Relaxed point defects in ScZr3C3 (C2/m)

Each is one defect in a periodic cell, named by the atoms that it adds and removes. Nearby atoms may have rearranged, and its site needn't be the most stable one. Unless it was free, the lattice is the bulk crystal's, which may come from another functional.

O in place of one C atom (C53OSc18Zr54), relaxed in r2SCAN+rVV10:
126
Lattice="0 9.9823 0 8.6559 -4.9912 -0.0022 10.5899 -14.9735 -21.8026" pbc="T T T"
Sc 17.323 -16.631 -20.325
Sc 14.438 -14.973 -20.28
Sc 11.545 -13.322 -20.316
Sc 17.327 -13.305 -20.318
Sc 14.45 -11.643 -20.316
Sc 11.549 -9.977 -20.254
Sc 17.328 -9.989 -20.275
Sc 14.435 -8.317 -20.324
Sc 11.546 -6.655 -20.317
C 15.405 -16.645 -19.092
C 12.506 -14.943 -19.084
C 9.658 -13.287 -19.089
C 15.381 -13.281 -19.092
O 12.534 -11.678 -19.125
C 9.645 -9.994 -19.077
C 15.373 -9.994 -19.084
C 12.521 -8.334 -19.083
C 9.637 -6.666 -19.088
Zr 16.444 -14.972 -17.741
Zr 13.442 -13.251 -17.726
Zr 10.51 -11.722 -17.718
Zr 16.315 -11.721 -17.74
Zr 13.586 -9.95 -17.716
Zr 10.544 -8.24 -17.737
Zr 16.315 -8.24 -17.749
Zr 13.435 -6.723 -17.744
Zr 10.682 -4.989 -17.737
C 11.555 -13.299 -16.368
C 8.674 -11.647 -16.362
C 14.426 -11.642 -16.368
C 8.664 -8.319 -16.354
C 14.435 -8.324 -16.363
C 11.555 -6.652 -16.354
Zr 15.443 -13.238 -14.97
Zr 12.559 -11.714 -14.968
Zr 12.561 -8.242 -14.965
Zr 9.674 -6.726 -14.965
Zr 15.449 -6.73 -14.974
Zr 9.676 -3.256 -14.965
Zr 9.542 -9.979 -14.922
Zr 15.317 -9.983 -14.924
Zr 12.432 -4.989 -14.927
C 13.474 -13.29 -13.628
C 7.703 -9.98 -13.627
C 13.474 -9.981 -13.627
C 10.59 -8.299 -13.627
C 7.704 -6.671 -13.625
C 13.474 -6.671 -13.628
C 10.589 -4.989 -13.627
C 7.704 -3.308 -13.627
C 10.589 -1.68 -13.627
Zr 14.389 -11.716 -12.292
Zr 11.634 -9.981 -12.326
Zr 8.617 -8.245 -12.29
Zr 14.389 -8.245 -12.292
Zr 11.504 -6.724 -12.29
Zr 8.75 -4.99 -12.326
Zr 14.52 -4.99 -12.33
Zr 11.504 -3.255 -12.291
Zr 8.618 -1.734 -12.29
C 12.51 -11.643 -10.903
C 6.74 -8.319 -10.902
C 12.511 -8.318 -10.904
C 9.626 -6.652 -10.903
C 9.625 -3.326 -10.903
C 6.74 -1.662 -10.903
Zr 10.631 -8.246 -9.517
Zr 7.746 -6.726 -9.517
Zr 4.728 -4.99 -9.479
Zr 10.499 -4.99 -9.481
Zr 7.746 -3.255 -9.517
Zr 4.86 -1.735 -9.516
Zr 10.631 -1.734 -9.518
Zr 7.614 0.001 -9.48
Zr 4.86 1.736 -9.517
C 11.545 -9.981 -8.18
C 8.66 -8.299 -8.18
C 11.546 -6.672 -8.18
C 8.66 -4.99 -8.179
C 5.775 -3.308 -8.179
C 11.546 -3.308 -8.18
C 8.66 -1.681 -8.18
C 5.775 0.001 -8.179
C 5.775 3.31 -8.179
Zr 6.817 -4.99 -6.881
Zr 3.932 0.001 -6.88
Zr 9.703 0.001 -6.881
Zr 9.575 -6.725 -6.838
Zr 3.804 -3.255 -6.837
Zr 9.575 -3.255 -6.838
Zr 6.689 -1.734 -6.838
Zr 6.69 1.736 -6.838
Zr 3.804 3.257 -6.837
C 10.584 -8.318 -5.448
C 7.699 -6.654 -5.448
C 7.699 -3.326 -5.448
C 4.814 -1.663 -5.447
C 10.585 -1.663 -5.449
C 4.814 1.665 -5.447
Zr 8.567 -4.991 -4.06
Zr 5.82 -3.249 -4.057
Zr 2.934 -1.741 -4.056
Zr 8.705 -1.74 -4.056
Zr 5.681 0.001 -4.06
Zr 2.934 1.742 -4.055
Zr 8.705 1.742 -4.056
Zr 5.82 3.251 -4.056
Zr 2.796 4.992 -4.058
C 6.741 -4.99 -2.719
C 3.844 -3.319 -2.712
C 9.616 -3.318 -2.714
C 6.732 -1.672 -2.713
C 3.856 0.002 -2.72
C 9.627 0 -2.721
C 6.73 1.673 -2.712
C 3.845 3.319 -2.713
C 9.615 3.319 -2.712
Sc 7.699 -3.33 -1.482
Sc 4.812 -1.661 -1.486
Sc 1.926 0.001 -1.525
Sc 7.699 0.002 -1.526
Sc 4.812 1.664 -1.481
Sc 1.927 3.33 -1.481
Sc 7.697 3.331 -1.482
Sc 4.814 4.99 -1.527
Sc 1.925 6.652 -1.479
